Relaxed structures: P6/mmm TaB2(10-11) on Fm-3m PbS(100)

4 cells of TaB2(10-11) on 3 of PbS(100), with [1-210] along [001]; the film is strained by +4.8% and −3.6% in the plane and +0.4% along its normal. The learned potential PET-MAD placed the film on the substrate, for up to three pairs of terminations. DFT then relaxed up to 6 Å on each side of the interface, with the rest of the substrate held and the rest of the film rigid, and the same atoms of each slab alone.

The interface (48 B, 24 Pb, 24 S and 24 Ta atoms), relaxed in r2SCAN+rVV10:
120
Lattice="4.2033 4.2033 0 -8.4066 4.2033 0 0 0 48" pbc="T T F"
Pb -2.097 2.104 6.711
Pb -6.3 6.307 6.711
Pb -2.097 6.307 6.711
S 0.006 0.008 6.757
S -4.197 4.211 6.757
S 0.006 4.211 6.757
S -2.096 2.099 9.488
Pb -4.201 4.201 9.532
Pb 0.003 4.201 9.532
S -6.3 6.302 9.488
S -2.097 6.302 9.488
Pb -4.201 8.404 9.532
S 0 0 12.641
Pb -2.102 2.102 12.641
Pb 2.102 2.102 12.641
S -4.203 4.203 12.641
S 0 4.203 12.641
Pb -2.102 6.305 12.641
Pb 0 0 15.613
S -2.102 2.102 15.613
S 2.102 2.102 15.613
Pb -4.203 4.203 15.613
Pb 0 4.203 15.613
S -2.102 6.305 15.613
S 0 0 18.585
Pb -2.102 2.102 18.585
Pb 2.102 2.102 18.585
S -4.203 4.203 18.585
S 0 4.203 18.585
Pb -2.102 6.305 18.585
Pb 0 0 21.557
S -2.102 2.102 21.557
S 2.102 2.102 21.557
Pb -4.203 4.203 21.557
Pb 0 4.203 21.557
S -2.102 6.305 21.557
S -4.275 4.142 24.434
Pb -2.091 6.356 24.399
Pb -2.135 2.12 24.484
S 0.028 4.171 24.542
Pb -6.282 6.313 24.455
S -4.185 8.353 24.483
S -2.143 2.22 27.237
Pb 0.011 4.123 27.566
Pb -0.258 0.322 27.69
S 2.116 2.427 27.93
Pb -3.933 4.472 27.913
S -1.762 6.565 28.72
B -2.612 7.406 30.207
B -0.418 3.098 30.272
B 1.708 5.196 30.295
B -4.602 5.183 30.356
Ta 1.954 2.827 30.535
Ta -0.137 0.713 30.72
Ta -4.291 2.754 30.696
Ta -2.166 4.875 30.693
B -1.901 2.484 30.758
B -6.111 4.612 30.847
B 0.229 4.568 30.769
B -4.03 6.689 30.834
B -6.885 5.391 32.316
B -0.583 5.372 32.346
B -4.807 7.472 32.31
B -2.675 3.26 32.353
Ta -0.287 2.998 32.681
Ta -4.443 5.028 32.695
Ta 1.796 5.075 32.7
Ta -2.405 7.189 32.683
B 0.032 0.553 33.008
B -4.165 2.646 33.028
B 2.138 2.654 32.991
B -2.058 4.753 33.023
B -0.784 1.379 34.403
B -4.998 3.481 34.412
B 1.316 3.479 34.41
B -2.89 5.59 34.41
Ta -2.58 3.177 34.767
Ta -6.774 5.262 34.758
Ta -0.476 5.267 34.774
Ta -4.668 7.362 34.752
B -0.142 2.841 35.099
B -4.345 4.942 35.099
B 1.96 4.942 35.099
B -2.243 7.044 35.099
B -3.067 1.562 36.491
B -7.271 3.663 36.491
B -0.966 3.663 36.491
B -5.169 5.765 36.491
Ta -0.631 1.228 36.836
Ta -4.835 3.33 36.836
Ta 1.47 3.33 36.836
Ta -2.733 5.432 36.836
B -2.417 3.013 37.183
B -6.621 5.115 37.183
B -0.316 5.115 37.183
B -4.519 7.217 37.183
B 0.962 1.735 38.569
B -3.241 3.837 38.569
B 3.063 3.837 38.569
B -1.14 5.938 38.569
Ta -0.805 3.504 38.904
Ta -5.009 5.605 38.904
Ta 1.296 5.605 38.904
Ta -2.907 7.707 38.904
B -0.517 1.113 39.26
B -4.72 3.215 39.26
B 1.584 3.215 39.26
B -2.619 5.317 39.26
Ta 1.12 1.579 40.898
B -1.316 1.913 40.877
Ta -3.083 3.681 40.898
Ta 3.221 3.681 40.898
B -5.519 4.015 40.877
B 0.786 4.015 40.877
Ta -0.982 5.782 40.898
B -3.417 6.116 40.877
B -0.745 3.443 41.288
B -4.949 5.545 41.288
B 1.356 5.545 41.288
B -2.847 7.647 41.288

The strained slab of P6/mmm TaB2(10-11) alone (48 B and 24 Ta atoms), relaxed in r2SCAN+rVV10:
72
Lattice="4.2033 4.2033 0 -8.4066 4.2033 0 0 0 24" pbc="T T F"
B -0.338 3.018 6.492
B -4.541 5.12 6.492
B 1.764 5.119 6.492
B -2.44 7.221 6.492
Ta -0.083 0.66 6.908
B -1.865 2.442 6.866
Ta -4.286 2.762 6.907
Ta 2.019 2.762 6.908
B -6.068 4.543 6.869
B 0.237 4.544 6.868
Ta -2.185 4.864 6.907
B -3.966 6.645 6.873
B -2.661 3.239 8.545
B -6.865 5.341 8.545
B -0.559 5.341 8.545
B -4.763 7.443 8.545
Ta -0.27 2.947 8.897
Ta 1.831 5.049 8.897
Ta -4.476 5.052 8.895
Ta -2.375 7.153 8.895
B 0.052 0.528 9.217
B -4.152 2.63 9.216
B 2.153 2.629 9.217
B -2.05 4.731 9.216
B -0.779 1.363 10.613
B -4.982 3.465 10.612
B 1.323 3.465 10.613
B -2.88 5.566 10.612
Ta -2.572 3.155 10.968
Ta -6.777 5.258 10.968
Ta -0.47 5.257 10.968
Ta -4.675 7.36 10.968
B -0.132 2.821 11.305
B -4.335 4.923 11.305
B 1.97 4.923 11.305
B -2.233 7.024 11.305
B -3.057 1.542 12.696
B -7.261 3.644 12.696
B -0.956 3.644 12.696
B -5.159 5.746 12.696
Ta -0.621 1.209 13.042
Ta -4.824 3.311 13.042
Ta 1.48 3.311 13.042
Ta -2.723 5.412 13.042
B -2.407 2.994 13.389
B -6.611 5.096 13.389
B -0.306 5.096 13.389
B -4.509 7.197 13.389
B 0.972 1.716 14.774
B -3.231 3.817 14.774
B 3.074 3.817 14.774
B -1.13 5.919 14.774
Ta -0.795 3.484 15.109
Ta -4.999 5.586 15.109
Ta 1.306 5.586 15.109
Ta -2.897 7.688 15.109
B -0.507 1.094 15.465
B -4.71 3.196 15.465
B 1.595 3.196 15.465
B -2.609 5.298 15.465
Ta 1.13 1.56 17.103
B -1.306 1.894 17.083
Ta -3.073 3.661 17.103
Ta 3.231 3.661 17.103
B -5.509 3.995 17.083
B 0.796 3.995 17.083
Ta -0.972 5.763 17.103
B -3.407 6.097 17.083
B -0.735 3.424 17.494
B -4.939 5.526 17.494
B 1.366 5.526 17.494
B -2.837 7.627 17.494
